Relaxed structures: amorphous SiO2/HfO2 with an oxide layer of 50% Li and 50% Tm

Each slab has the added oxide between SiO2 below and HfO2 above. Learned potentials melted, quenched and relaxed it. DFT then relaxed only its middle, for up to 12 steps.

A slab (Hf24Li4O104Si24Tm4), relaxed in r2SCAN:
160
Lattice="10.5 0 0 0 10.5 0 0 0 28" pbc="T T F"
O 4.819 0.511 5.157
O 2.461 5.691 5.321
O 5.513 8.206 5.309
O 1.726 8.403 5.424
O 7.354 10.024 5.425
O 10.147 10.12 5.397
O 2.208 0.648 5.485
O 3.628 3.132 5.511
O 5.112 5.533 5.498
O 7.657 6.452 5.462
O 10.402 6.494 5.691
Si 3.611 1.467 5.834
Si 5.764 9.775 5.752
Si 3.704 4.766 5.924
Si 6.106 6.777 5.901
Si 1.202 9.896 5.904
Si 1.471 6.856 5.958
Si 8.765 9.824 6.242
Si 8.962 6.721 6.433
O 8.879 8.307 6.838
O 8.666 0.412 7.431
O 3.866 1.414 7.434
O 5.441 9.821 7.359
O 3.632 4.993 7.544
O 6.324 6.992 7.506
O 1.096 9.805 7.508
O 8.414 3.063 7.579
O 1.766 6.825 7.567
O 8.94 5.704 7.713
Si 7.987 1.631 8.228
Si 5.03 0.634 8.251
O 6.371 1.542 8.301
Si 3.048 6.274 8.389
Si 8.961 4.293 8.509
O 4.09 7.516 8.587
O 0.04 3.918 8.87
Si 5.662 7.335 8.923
O 0.657 1.383 9.068
Si 0.996 10.291 9.056
O 6.401 8.568 9.617
O 4.716 0.177 9.728
O 8.464 1.401 9.743
O 8.082 4.453 9.849
O 10.399 9.383 9.787
Si 0.499 2.728 9.93
O 2.758 5.999 10.006
O 2.293 10.149 10.007
O 5.383 6.255 10.155
O 1.909 3.2 10.582
Li 1.089 5.144 10.592
O 8.018 6.937 10.686
Si 3.706 9.922 10.74
Si 3.999 6.69 10.958
O 3.806 8.322 11.039
Si 7.195 8.281 11.025
Si 8.348 5.437 11.13
O 9.972 2.715 11.198
O 8.28 9.429 11.193
Si 8.825 1.519 11.317
Si 9.887 9.37 11.344
O 9.909 5.417 11.516
O 9.97 0.428 11.922
O 4.23 3.255 11.932
O 4.085 0.113 12.133
Si 2.621 3.255 12.083
O 7.537 1.733 12.216
O 0.071 8.261 12.237
O 7.253 5.051 12.306
O 6.301 8.288 12.32
O 4.023 6.326 12.502
Tm 5.483 1.676 12.775
O 1.988 4.594 12.809
Li 4.677 4.712 13.092
Li 0.427 1.489 13.231
O 2.236 2.087 13.164
Tm 0.331 6.347 13.201
Li 2.895 0.308 13.536
Tm 4.706 8.117 13.588
Si 7.368 5.361 13.903
O 2.711 8.956 14.002
O 8.909 5.814 14.14
O 5.388 0.471 14.531
O 6.196 6.301 14.529
O 4.501 3.472 14.744
O 7.385 3.87 14.669
O 0.007 2.639 14.751
Tm 2.218 3.666 14.915
O 0.704 10.366 14.946
O 0.54 7.66 15.014
Si 1.515 8.958 15.049
O 0.655 5.178 15.063
Hf 9.437 4.256 15.55
O 5.082 8.452 15.705
Hf 5.832 3.569 16.148
Hf 0.217 1.289 16.254
Hf 5.868 10.314 16.261
O 2.013 2.037 16.526
O 2.631 5.368 16.529
O 7.809 5.478 16.581
O 2.044 8.645 16.593
O 7.409 8.894 16.612
O 6.706 1.729 16.699
Hf 6.187 7.065 16.698
Hf 0.981 6.59 16.776
O 9.316 2.656 16.909
O 5.304 5.285 17.027
O 10.311 4.974 17.357
O 4.345 0.039 17.551
O 9.584 0.209 17.636
O 4.555 3.11 17.72
O 9.866 7.421 17.885
O 4.648 7.388 18.097
Hf 3.126 1.841 18.224
Hf 8.08 1.813 18.2
Hf 3.624 5.234 18.199
Hf 3.257 8.854 18.195
Hf 8.617 8.993 18.2
Hf 8.684 5.588 18.314
O 2.115 6.969 18.614
O 2.087 0.083 18.748
O 7.549 3.705 18.723
O 7.36 7.173 18.652
O 7.235 0.022 18.765
O 2.265 3.639 18.773
O 3.291 1.857 20.344
O 3.286 5.356 20.343
O 3.292 8.871 20.345
O 8.543 1.858 20.362
O 8.539 5.361 20.361
O 8.547 8.867 20.362
O 0.761 1.858 20.548
O 0.758 5.357 20.545
O 6.013 5.362 20.548
O 0.764 8.86 20.55
O 6.018 1.86 20.554
O 6.019 8.863 20.553
Hf 1.879 0.11 20.831
Hf 7.133 0.111 20.847
Hf 1.875 3.608 20.828
Hf 7.129 3.61 20.844
Hf 1.873 7.108 20.826
Hf 7.128 7.111 20.845
Hf 4.538 1.859 21.935
Hf 9.795 1.855 21.945
Hf 4.537 5.359 21.932
Hf 9.793 5.356 21.944
Hf 4.541 8.863 21.933
Hf 9.798 8.858 21.945
O 3.247 0.115 22.306
O 8.502 0.11 22.324
O 3.244 3.611 22.301
O 8.497 3.609 22.318
O 3.244 7.112 22.296
O 8.498 7.11 22.318
O 0.445 0.107 22.365
O 5.688 0.11 22.367
O 0.44 3.607 22.363
O 5.684 3.612 22.362
O 0.441 7.104 22.36
O 5.683 7.11 22.364

A slab (Hf24Li4O104Si24Tm4), relaxed in r2SCAN:
160
Lattice="10.5 0 0 0 10.5 0 0 0 28" pbc="T T F"
O 3.032 5.545 5.127
O 3.666 2.724 5.203
O 1.016 7.548 5.161
O 8.821 7.913 5.428
O 10.329 9.98 5.352
O 4.324 0.111 5.588
O 6.169 8.656 5.551
O 1.853 0.997 5.734
O 9.912 2.078 5.848
O 6.963 6.157 5.791
Si 2.386 6.914 5.808
O 3.54 8.05 5.789
Si 10.304 8.427 5.83
Si 3.625 4.202 5.893
Si 3.38 1.358 6.055
Si 7.364 7.682 6.095
Si 4.714 9.126 6.133
Si 0.332 0.782 6.17
O 7.902 3.769 6.28
O 5.187 4.408 6.26
O 10.488 4.592 6.572
Si 6.7 4.818 6.637
Si 9.413 3.357 6.715
O 2.556 3.998 7.116
O 1.871 6.428 7.292
Si 1.29 4.928 7.528
O 10.494 8.426 7.46
O 3.558 1.579 7.662
O 7.48 7.823 7.694
O 4.841 9.188 7.734
O 0.295 0.471 7.774
O 6.757 5.049 8.249
O 9.469 2.91 8.276
Si 10.331 9.633 8.549
O 8.758 9.832 8.834
O 4.723 3.605 8.876
Li 1.868 1.201 8.956
Si 4.213 2.11 9.061
O 0.982 4.303 9.061
Si 7.714 8.601 9.107
O 5.386 0.988 9.208
Si 5.05 9.891 9.192
Si 10.324 3.177 9.622
Si 5.952 4.484 9.601
O 0.871 9.63 9.749
O 6.348 9.127 9.763
O 3.005 2.311 10.088
O 3.7 9.745 10.072
O 0.314 1.663 10.2
O 8.468 7.767 10.263
O 7.007 3.659 10.502
O 5.004 5.338 10.595
O 9.564 3.929 10.781
Si 0.498 0.181 10.979
Tm 3.22 4.355 11.188
Si 8.215 3.348 11.606
Si 9.229 8.173 11.65
O 9.805 9.772 11.635
Si 3.391 10.157 11.647
O 10.28 6.928 11.738
O 1.845 0.236 11.828
O 4.39 0.895 11.97
O 8.437 1.844 11.972
O 2.198 5.951 12.263
O 3.578 8.91 12.575
O 8.154 4.351 12.898
Si 0.741 6.293 12.9
Li 8.687 0.415 12.983
O 3.215 3.105 13.009
O 8.31 8.221 12.956
Si 4.332 1.893 13.241
O 5.743 2.737 13.293
Li 7.451 6.318 13.353
O 0.368 4.926 13.74
O 0.779 7.55 13.983
Tm 2.995 7.723 14.142
O 6.379 5.143 14.525
O 9.751 10.346 14.518
O 4.223 0.994 14.552
Si 6.135 3.522 14.637
Hf 9.059 4.426 14.736
Tm 1.956 3.675 14.84
O 8.83 6.391 14.831
Hf 9.338 8.303 14.826
O 5.314 7.805 14.85
O 3.29 5.779 15.009
O 1.881 1.512 15.236
O 10.317 2.914 15.327
O 7.449 2.929 15.381
O 4.825 3.603 15.629
Hf 5.044 5.92 15.816
Hf 0.033 0.965 15.918
O 2.665 8.754 15.996
O 7.627 8.889 16.02
Hf 3.185 0.255 16.129
Si 6.01 8.677 16.059
O 5.225 10.004 16.508
O 10.219 8.61 16.598
O 8.823 4.521 16.837
O 2.411 3.938 16.941
O 5.687 7.548 17.231
O 1.383 0.027 17.277
O 9.035 1.063 17.377
Hf 7.935 2.756 17.461
Hf 4.343 3.264 17.615
O 5.113 5.241 17.705
Hf 1.428 8.34 17.697
O 3.61 1.337 17.815
O 6.086 2.171 17.854
O 0.485 6.45 17.927
Hf 8.811 9.078 18.138
O 2.959 6.81 18.327
O 8.302 7.227 18.352
Hf 1.844 5.044 18.537
Tm 5.397 0.2 18.596
Hf 9.114 5.471 18.587
Li 1.932 0.89 18.947
Hf 4.814 7.046 18.928
O 7.66 4.018 19.034
O 0.167 4.129 19.123
O 3.991 8.997 19.077
O 0.119 9.055 19.092
O 7.107 9.527 19.064
O 3.517 4.011 19.231
O 1.934 0.158 20.758
O 5.441 0.16 20.753
O 8.944 0.154 20.762
O 1.93 5.405 20.759
O 5.439 5.405 20.755
O 8.936 5.404 20.758
O 1.934 2.881 20.947
O 5.437 2.883 20.948
O 8.935 2.877 20.948
O 1.938 8.133 20.95
O 5.442 8.135 20.938
O 8.944 8.13 20.95
Hf 0.183 4 21.24
Hf 3.685 4.001 21.24
Hf 7.188 4.001 21.242
Hf 0.191 9.253 21.248
Hf 3.691 9.252 21.236
Hf 7.195 9.253 21.237
Hf 1.937 1.416 22.339
Hf 5.438 1.418 22.337
Hf 8.937 1.416 22.343
Hf 1.935 6.667 22.339
Hf 5.438 6.67 22.332
Hf 8.937 6.665 22.34
O 0.192 0.127 22.719
O 3.693 0.128 22.704
O 7.189 0.129 22.706
O 0.185 5.376 22.711
O 3.686 5.38 22.704
O 7.188 5.379 22.711
O 0.185 2.568 22.768
O 3.686 2.569 22.767
O 7.186 2.57 22.772
O 0.188 7.818 22.775
O 3.692 7.819 22.761
O 7.186 7.82 22.762

A slab (Hf24Li4O104Si24Tm4), relaxed in r2SCAN:
160
Lattice="10.5 0 0 0 10.5 0 0 0 28" pbc="T T F"
O 9.397 2.346 5.046
O 0.727 4.237 5.079
O 8.346 4.826 5.053
Si 9.644 3.925 5.447
O 1.41 1.772 5.515
O 10.32 10.194 5.537
O 3.377 3.662 5.723
O 6.551 6.678 5.659
Si 10.37 1.303 5.832
Si 1.814 3.294 5.926
O 2.364 9.515 6.04
Si 7.235 5.285 6.169
O 6.019 4.172 6.314
O 4.699 8.564 6.265
Si 0.819 9.331 6.491
O 4.219 6.012 6.584
Si 4.443 4.417 6.707
Si 5.361 7.169 6.651
O 0.429 7.787 6.82
O 9.6 4.135 7.034
Si 3.451 9.07 7.169
O 9.992 1.498 7.413
O 1.483 3.366 7.524
O 7.773 5.666 7.679
O 2.749 7.837 8.006
O 0.869 9.965 7.991
O 4.112 3.984 8.232
Si 0.24 4.218 8.153
Si 1.226 7.245 8.168
O 5.928 7.349 8.179
O 4.053 10.207 8.172
O 0.948 5.666 8.264
Si 10.428 0.563 8.666
Si 7.184 6.591 8.898
O 6.528 10.017 8.96
O 9.133 10.274 9.296
Li 4.559 5.401 9.511
O 0.625 7.862 9.526
Si 5.002 10.18 9.479
O 7.976 7.846 9.588
O 0.843 1.294 9.739
O 10.396 4.001 9.73
Si 7.819 9.496 9.81
Tm 3.394 2.701 9.884
O 6.69 5.466 9.977
O 4.735 1.03 10.323
O 4.626 8.892 10.395
O 7.03 2.634 10.62
O 4.777 4.008 10.833
O 1.632 5.83 10.835
Si 6.39 4.099 10.898
Si 1.111 7.367 10.969
Si 0.783 4.437 11.062
O 7.485 9.986 11.342
Li 0.58 0.68 11.386
O 1.892 3.33 11.397
O 2.316 8.268 11.495
Si 3.875 8.545 11.778
O 10.314 7.426 11.912
Hf 6.606 1.247 12.003
O 10.301 4.817 12.328
O 7.035 4.324 12.36
O 4.641 7.288 12.417
O 3.89 9.771 12.799
O 0.094 10.339 12.946
Si 9.928 6.278 12.992
Li 8.717 9.961 13.049
O 4.97 1.565 13.169
O 8.325 6.441 13.205
Li 1.969 3.24 13.36
O 7.775 1.179 13.518
O 2.315 1.244 13.601
Si 7.309 5.23 13.645
Si 3.846 0.58 13.723
Si 4.772 6.905 14.012
Si 0.9 0.498 14.123
O 5.855 5.701 14.121
O 0.232 6.691 14.345
O 3.317 6.348 14.446
O 8.096 4.485 14.829
O 5.374 8.102 14.881
O 0.05 1.602 14.95
O 1.302 4.06 14.955
O 8.579 9.375 15.136
O 1.451 9.849 15.235
O 3.964 0.129 15.287
Tm 8.335 1.067 15.611
Hf 10.084 8.159 15.676
Hf 2.035 5.74 15.8
Tm 6.805 8.295 16.336
Si 2.688 10.357 16.28
Hf 0.866 2.88 16.495
O 7.224 2.74 16.646
O 8.669 7.102 16.626
O 2.296 1.361 16.805
Hf 8.011 4.686 16.78
O 2.918 4.181 16.938
O 6.333 5.741 16.937
O 0.76 6.896 16.867
O 10.002 4.34 17.145
O 3.454 6.675 17.125
O 9.854 1.587 17.336
O 7.136 10.456 17.264
O 0.017 9.224 17.427
O 2.961 9.399 17.521
Hf 4.642 5.117 17.718
O 5.541 8.455 18.271
Hf 6.729 2.196 18.531
O 5.018 3.304 18.531
Hf 10.231 7.465 18.633
Hf 10.107 0.201 18.685
Tm 3.069 2.216 18.706
O 1.226 3.291 18.654
Hf 3.485 7.824 18.698
O 8.068 3.669 18.829
O 8.75 8.941 19.148
Hf 6.84 9.656 19.117
Hf 9.966 4.037 19.201
O 9.096 5.955 19.212
O 5.334 0.778 19.305
O 4.678 6.21 19.347
O 1.565 6.906 19.343
O 1.413 0.757 19.381
O 8.273 0.967 19.399
O 3.257 2.439 20.95
O 6.758 2.441 20.951
O 10.252 2.443 20.953
O 3.257 7.691 20.962
O 6.758 7.693 20.964
O 10.25 7.694 20.965
O 3.259 10.412 21.148
O 3.26 5.165 21.154
O 6.761 5.166 21.156
O 10.26 5.168 21.158
O 6.76 10.413 21.151
O 10.258 10.415 21.151
Hf 1.509 1.028 21.433
Hf 5.011 1.027 21.434
Hf 8.508 1.031 21.436
Hf 1.509 6.28 21.448
Hf 5.011 6.279 21.447
Hf 8.509 6.284 21.451
Hf 3.26 3.69 22.536
Hf 6.76 3.69 22.539
Hf 10.259 3.691 22.54
Hf 3.259 8.946 22.543
Hf 6.759 8.945 22.545
Hf 10.258 8.947 22.546
O 1.508 2.397 22.904
O 5.009 2.397 22.906
O 8.508 2.398 22.911
O 1.506 7.651 22.918
O 5.008 7.65 22.919
O 8.506 7.651 22.926
O 1.513 4.838 22.97
O 5.01 4.837 22.969
O 8.511 4.839 22.971
O 1.51 10.093 22.964
O 5.008 10.093 22.965
O 8.509 10.094 22.967

A slab (Hf24Li4O104Si24Tm4), relaxed in r2SCAN:
160
Lattice="10.5 0 0 0 10.5 0 0 0 28" pbc="T T F"
O 3.067 4.83 5.182
O 5.625 4.54 5.302
O 4.667 7.1 5.25
O 2.52 8.545 5.377
O 5.421 1.825 5.563
O 1.335 2.779 5.592
O 0.708 10.421 5.634
Si 4.436 5.567 5.696
O 0.04 7.7 5.712
O 4.965 9.688 5.695
O 9.241 5.176 5.822
Si 4.02 8.399 5.986
O 3.071 0.876 6.083
O 7.597 3.036 6.061
Si 1.106 8.886 6.095
Si 1.522 1.25 6.197
Si 5.995 3.208 6.167
Si 2.011 4.146 6.224
Si 4.64 0.647 6.328
Si 10.241 6.297 6.49
O 1.077 5.396 6.678
Si 8.636 4.002 6.792
O 4.352 5.691 7.317
O 9.753 3.099 7.533
O 2.792 3.655 7.577
O 3.855 8.33 7.616
O 1.115 1.322 7.742
O 5.402 3.393 7.691
O 1.316 8.785 7.721
O 5.012 0.699 7.913
O 7.817 4.798 7.948
O 9.558 6.74 7.909
Si 4.153 4.334 8.176
Si 10.461 2.067 8.551
Si 2.661 8.774 8.638
Si 8.626 5.834 8.878
Li 4.118 6.853 9.075
O 2.967 10.258 9.19
Si 4.497 0.241 9.466
O 9.281 1.456 9.523
O 0.855 2.989 9.583
O 4.29 4.781 9.701
O 2.567 7.639 9.712
O 9.571 4.921 9.775
O 7.862 6.892 9.787
O 5.199 9.333 10.144
O 4.535 1.383 10.578
Si 0.191 4.087 10.558
Si 9.167 1.758 11.125
O 4.573 6.813 11.139
Si 4.983 5.195 11.162
O 6.603 5.224 11.188
Li 2.054 6.744 11.201
Si 7.575 6.526 11.347
O 1.077 5.067 11.414
Si 5.228 8.327 11.442
O 9.77 3.187 11.606
O 10.083 0.577 11.787
O 6.778 7.869 11.827
O 7.701 1.697 11.863
O 4.508 4.193 12.268
O 8.742 6.244 12.379
Tm 4.076 2.127 12.517
O 4.723 8.878 12.842
O 1.378 7.117 12.938
O 2.214 2.973 13.118
Tm 10.478 5.481 13.207
Si 9.933 0.244 13.334
Si 7.45 1.392 13.449
O 8.367 0.009 13.695
Li 6.395 7.611 13.665
O 0.419 9.534 13.749
O 3.227 0.554 13.908
O 5.922 1.153 13.902
Si 1.041 8.039 14.158
O 10.479 1.357 14.371
Si 2.029 3.625 14.546
O 8.003 2.473 14.55
O 3.045 4.931 14.786
O 5.626 6.338 14.756
Tm 4.727 9.747 14.768
O 0.448 4.004 14.864
O 10.311 7.267 14.924
Hf 1.724 0.354 15.088
O 2.221 8.601 15.116
O 6.707 8.768 15.108
O 5.296 3.664 15.151
Si 4.635 5.147 15.204
Li 8.191 9.764 15.489
O 2.424 2.444 15.641
Hf 6.423 2.284 16.085
Hf 9.634 2.356 16.166
O 5.138 0.738 16.588
O 8.145 0.878 16.645
Hf 6.493 7.542 16.567
O 4.624 8.478 16.65
O 2.788 0.014 16.737
O 0.515 1.019 16.813
O 4.449 5.744 16.78
O 8.114 6.114 16.813
O 1.151 5.994 16.914
Hf 9.922 7.168 16.922
O 7.824 3.366 17.021
O 8.554 8.673 17.044
Tm 2.749 7.497 17.172
Hf 3.486 1.959 17.268
O 0.73 8.555 17.526
O 5.197 3.037 17.689
O 10.142 3.591 17.786
O 2.742 3.581 18.212
Hf 8.216 4.798 18.326
O 6.434 8.672 18.35
Hf 4.746 9.806 18.343
Hf 1.145 4.764 18.43
Hf 1.288 10.24 18.379
Hf 8.046 10.182 18.37
Hf 4.532 4.737 18.503
O 3.007 8.883 18.752
O 6.382 0.675 18.949
O 3.011 0.959 18.95
O 6.397 5.6 18.852
O 2.912 6.019 18.942
O 9.855 6.029 18.85
O 9.875 0.387 18.978
O 1.163 4.771 20.563
O 4.66 4.769 20.565
O 8.16 4.77 20.563
O 1.162 10.021 20.562
O 4.66 10.019 20.563
O 8.162 10.02 20.56
O 1.163 2.048 20.756
O 4.662 2.047 20.757
O 8.161 2.047 20.756
O 1.162 7.297 20.757
O 4.662 7.296 20.76
O 8.163 7.296 20.756
Hf 2.911 0.934 21.047
Hf 6.411 0.934 21.046
Hf 9.912 0.935 21.045
Hf 2.911 6.183 21.049
Hf 6.412 6.183 21.048
Hf 9.912 6.184 21.047
Hf 1.163 3.519 22.146
Hf 4.662 3.519 22.148
Hf 8.162 3.519 22.147
Hf 1.162 8.771 22.147
Hf 4.663 8.769 22.147
Hf 8.162 8.77 22.144
O 2.909 4.814 22.523
O 6.411 4.815 22.522
O 9.911 4.813 22.52
O 2.91 10.064 22.52
O 6.412 10.065 22.519
O 9.91 10.063 22.517
O 2.913 2.372 22.571
O 6.412 2.373 22.571
O 9.911 2.372 22.57
O 2.912 7.623 22.572
O 6.413 7.624 22.57
O 9.912 7.622 22.572

A slab (Hf24Li4O104Si24Tm4), relaxed in r2SCAN:
160
Lattice="10.5 0 0 0 10.5 0 0 0 28" pbc="T T F"
O 4.816 9.271 5.058
O 5.303 1.534 5.184
O 2.946 6.941 5.281
O 7.318 10.379 5.269
O 1.127 8.597 5.372
O 5.71 4.229 5.485
Si 5.718 0.02 5.631
O 1.994 0.681 5.701
O 0.053 6.23 5.848
O 5.503 6.865 5.766
Si 4.252 7.87 5.774
O 3.381 3.003 6.032
O 7.854 5.862 5.984
Si 1.434 7.113 5.967
O 9.991 10.393 5.975
O 0.699 2.908 6.141
Si 5.011 2.874 6.066
Si 1.025 9.971 6.2
Si 8.499 0.38 6.281
O 8.59 2.023 6.259
Si 6.28 5.552 6.272
Si 2.096 2.129 6.457
Si 9.253 5.872 6.816
Si 9.8 2.844 6.989
O 3.852 8.416 7.24
O 5.594 0.103 7.255
O 9.397 4.352 7.355
O 5.571 2.79 7.611
O 1.685 7.072 7.586
O 1.512 9.627 7.73
O 8.112 10.235 7.724
O 6.005 5.307 7.873
O 2.183 1.842 8.062
O 9.069 6.907 8.079
Si 2.499 8.381 8.122
O 10.091 1.973 8.325
Si 6.66 10.375 8.437
Si 5.738 3.947 8.749
Si 1.002 2.287 9.132
O 6.25 9.04 9.196
O 6.751 1.025 9.549
O 0.862 3.798 9.529
O 7.135 3.585 9.564
Li 0.506 9.842 9.636
Li 9.476 4.173 9.657
Si 9.098 7.263 9.669
O 2.83 8.42 9.678
O 4.543 4.105 9.824
O 9.754 8.644 9.922
O 7.554 7.064 10.229
O 0.852 1.166 10.345
Li 1.316 5.337 10.394
Si 7.311 2.214 10.478
O 9.831 6.008 10.522
Si 6.58 8.29 10.582
O 8.911 2.116 10.84
O 3.193 6.131 10.823
Si 3.493 7.737 11.045
O 5.123 7.869 11.122
Si 3.872 4.67 11.221
Si 10.215 1.395 11.55
O 2.518 3.832 11.585
O 7.388 9.261 11.649
O 6.458 2.291 11.808
O 9.853 10.408 12.075
Si 9.601 6.014 12.21
O 2.801 8.396 12.291
O 0.385 2.493 12.538
O 4.86 4.767 12.471
O 0.503 5.199 12.626
O 8.327 5.151 12.611
O 9.474 7.631 12.595
Si 8.84 9.172 12.611
Si 1.373 3.782 12.784
Tm 6.362 0.256 13.312
Tm 6.719 3.962 13.286
O 4.325 1.063 13.851
Tm 3.169 9.669 13.98
O 8.213 9.695 13.966
O 7.25 1.968 14.138
O 2.225 3.681 14.142
Li 3.885 5.298 14.129
O 5.28 9.106 14.143
O 1.867 0.593 14.951
Hf 3.208 2.079 15.165
O 5.045 6.21 15.315
O 5.426 3.262 15.42
Si 6.927 2.536 15.604
O 7.861 3.865 15.628
Hf 5.198 8.13 15.859
O 3.235 8.803 15.914
O 7.09 1.327 16.669
O 3.174 3.56 16.719
O 7.088 8.639 16.665
O 10.309 0.704 16.908
O 3.352 0.976 16.889
O 10.454 3.612 16.948
O 10.346 8.782 16.865
Hf 4.954 4.927 17.04
O 10.409 6.076 17.032
Hf 1.578 10.163 17.009
O 3.201 6.026 17.111
O 6.879 5.815 17.171
Hf 8.69 9.886 17.199
Hf 8.759 4.776 17.258
Hf 1.56 4.702 17.468
O 5.028 8.211 17.982
O 5.265 3.254 18.23
O 1.781 8.564 18.403
Hf 3.427 2.103 18.53
Tm 10.322 2.114 18.488
O 8.308 3.293 18.48
Hf 6.923 7.328 18.494
Hf 10.422 7.456 18.475
Hf 6.765 1.929 18.636
Hf 3.34 7.332 18.617
O 8.62 8.521 18.711
O 1.703 0.711 18.846
O 8.463 0.634 18.906
O 1.758 3.326 18.86
O 5.048 5.915 18.998
O 8.671 6.024 18.985
O 5.088 0.823 19.076
O 1.549 6.049 19.06
O 3.354 1.895 20.66
O 6.85 1.891 20.661
O 10.355 1.89 20.666
O 3.356 7.144 20.667
O 6.852 7.141 20.67
O 10.351 7.14 20.67
O 3.349 4.618 20.862
O 6.85 4.617 20.861
O 10.355 4.614 20.861
O 3.35 9.869 20.865
O 6.853 9.863 20.86
O 10.351 9.865 20.857
Hf 1.601 0.481 21.146
Hf 5.103 0.478 21.148
Hf 8.601 0.479 21.147
Hf 1.602 5.729 21.154
Hf 5.101 5.731 21.155
Hf 8.604 5.73 21.152
Hf 3.351 3.141 22.247
Hf 6.85 3.143 22.245
Hf 10.352 3.144 22.248
Hf 10.352 8.397 22.249
Hf 3.351 8.394 22.251
Hf 6.853 8.392 22.252
O 1.609 1.848 22.62
O 5.103 1.848 22.619
O 8.595 1.851 22.617
O 1.608 7.101 22.623
O 5.102 7.098 22.629
O 8.604 7.1 22.625
O 1.6 4.288 22.68
O 5.098 4.288 22.675
O 8.603 4.29 22.672
O 1.597 9.541 22.674
O 5.103 9.538 22.673
O 8.603 9.542 22.673

A slab (Hf24Li4O104Si24Tm4), relaxed in r2SCAN:
160
Lattice="10.5 0 0 0 10.5 0 0 0 28" pbc="T T F"
O 3.835 1.949 5.261
O 5.42 7.312 5.26
O 4.566 9.791 5.343
O 7.179 9.641 5.421
O 4.214 4.76 5.508
O 2.009 0.063 5.694
O 2.869 7.014 5.798
O 0.617 8.298 5.751
Si 5.799 8.831 5.826
O 9.753 10.49 5.753
Si 3.579 0.453 5.904
O 0.619 5.64 5.887
Si 4.319 6.324 6.003
O 7.817 1.751 6.11
Si 3.627 3.347 6.107
Si 8.202 0.136 6.233
Si 0.658 9.84 6.249
O 2.006 3.444 6.284
Si 1.352 7.005 6.347
O 9.778 3.491 6.395
Si 0.667 4.243 6.717
Si 8.435 2.931 7.095
O 5.976 8.555 7.419
O 3.978 0.544 7.482
O 4.425 3.103 7.502
O 7.401 4.099 7.618
O 4.625 6.351 7.606
O 8.092 10.269 7.827
O 0.725 9.852 7.858
O 1.272 7.04 7.981
Si 4.677 1.736 8.341
O 0.771 4.534 8.315
Si 5.634 7.336 8.432
O 8.822 2.155 8.462
O 6.238 1.427 8.665
Si 7.788 0.97 8.876
O 6.863 6.361 8.881
Si 7.076 4.74 9.091
Si 1.189 5.889 9.145
Si 1.273 9.889 9.392
O 2.921 9.793 9.6
O 3.81 1.888 9.695
O 4.663 7.763 9.672
O 5.878 4.026 9.844
O 2.671 5.839 9.889
O 8.444 4.602 9.982
O 1.317 0.885 10.211
O 0.028 6.137 10.267
O 8.018 0.518 10.37
O 0.631 8.814 10.427
Si 2.962 0.686 10.476
Si 3.748 6.846 10.679
Si 9.144 5.594 11.035
Tm 5.057 2.851 11.378
O 7.929 6.671 11.473
O 4.973 6.152 11.553
O 2.698 7.607 11.684
O 3.744 0.843 11.851
Si 8.065 1.112 11.894
Si 1.292 8.458 11.925
O 9.428 1.892 12.168
O 6.744 1.991 12.227
Si 6.389 6.735 12.209
Li 0.468 0.796 12.264
O 6.137 8.339 12.375
O 9.682 5.07 12.46
Li 1.043 4.951 12.621
O 1.716 9.848 12.621
O 3.753 3.541 12.779
O 7.993 10.24 12.779
O 0.227 7.868 13.007
Si 6.806 9.37 13.468
O 6.715 6.044 13.606
Tm 3.53 10.434 13.822
O 1.371 3.622 13.875
Tm 8.889 6.675 13.938
O 5.622 10.328 13.98
Li 6.537 1.528 14.101
Tm 9.853 2.743 14.091
Si 2.947 3.399 14.151
O 0.324 0.767 14.284
O 7.557 8.5 14.603
Hf 0.542 9.418 14.811
O 3.235 1.875 14.855
O 2.5 8.848 14.943
O 8.081 1.858 14.985
O 8.995 4.916 15.113
O 3.568 4.521 15.161
Li 5.788 6.378 15.209
O 9.816 7.875 15.58
O 9.907 3.005 16.49
O 9.516 10.281 16.532
Si 8.891 4.333 16.578
O 4.285 6.881 16.583
O 4.139 10.247 16.638
O 7.045 6.863 16.672
Hf 8.15 8.572 16.682
O 1.551 10.271 16.722
O 6.956 10.3 16.719
O 1.694 6.785 16.774
Hf 2.942 1.418 16.903
Hf 8.301 1.402 16.858
O 2.058 3.289 16.909
Hf 2.988 5.195 16.907
O 7.501 3.548 16.967
Hf 3.031 8.501 16.971
O 9.677 5.12 17.791
O 4.595 1.877 17.919
O 4.558 4.855 18.075
Hf 0.554 3.176 18.246
Hf 5.748 6.82 18.184
O 9.647 8.391 18.247
Hf 5.605 10.295 18.186
Hf 5.975 3.422 18.333
Hf 0.372 6.795 18.271
Hf 0.233 10.215 18.257
O 9.757 1.51 18.464
O 4.486 8.558 18.455
O 6.983 8.597 18.645
O 1.789 1.483 18.685
O 6.995 1.543 18.676
O 1.653 5.05 18.724
O 1.707 8.537 18.682
O 6.927 5.163 18.847
O 0.573 3.301 20.368
O 5.819 3.317 20.367
O 0.577 6.804 20.369
O 5.822 6.807 20.367
O 0.57 10.31 20.362
O 5.82 10.305 20.36
O 3.097 3.311 20.566
O 8.347 3.311 20.561
O 3.1 6.808 20.562
O 8.352 6.805 20.556
O 3.097 10.31 20.555
O 8.344 10.306 20.566
Hf 1.982 1.559 20.848
Hf 7.234 1.559 20.848
Hf 1.984 8.56 20.846
Hf 7.233 8.554 20.848
Hf 1.984 5.059 20.854
Hf 7.231 5.059 20.851
Hf 9.818 3.306 21.95
Hf 9.817 6.805 21.949
Hf 4.568 10.309 21.943
Hf 9.82 10.306 21.947
Hf 4.568 3.311 21.952
Hf 4.569 6.81 21.952
O 0.611 1.554 22.322
O 5.86 1.561 22.315
O 0.611 5.055 22.324
O 5.862 5.062 22.326
O 0.612 8.561 22.316
O 5.862 8.559 22.319
O 3.421 1.558 22.374
O 8.671 1.56 22.375
O 3.42 5.062 22.383
O 8.67 5.059 22.378
O 3.421 8.563 22.373
O 8.671 8.552 22.375
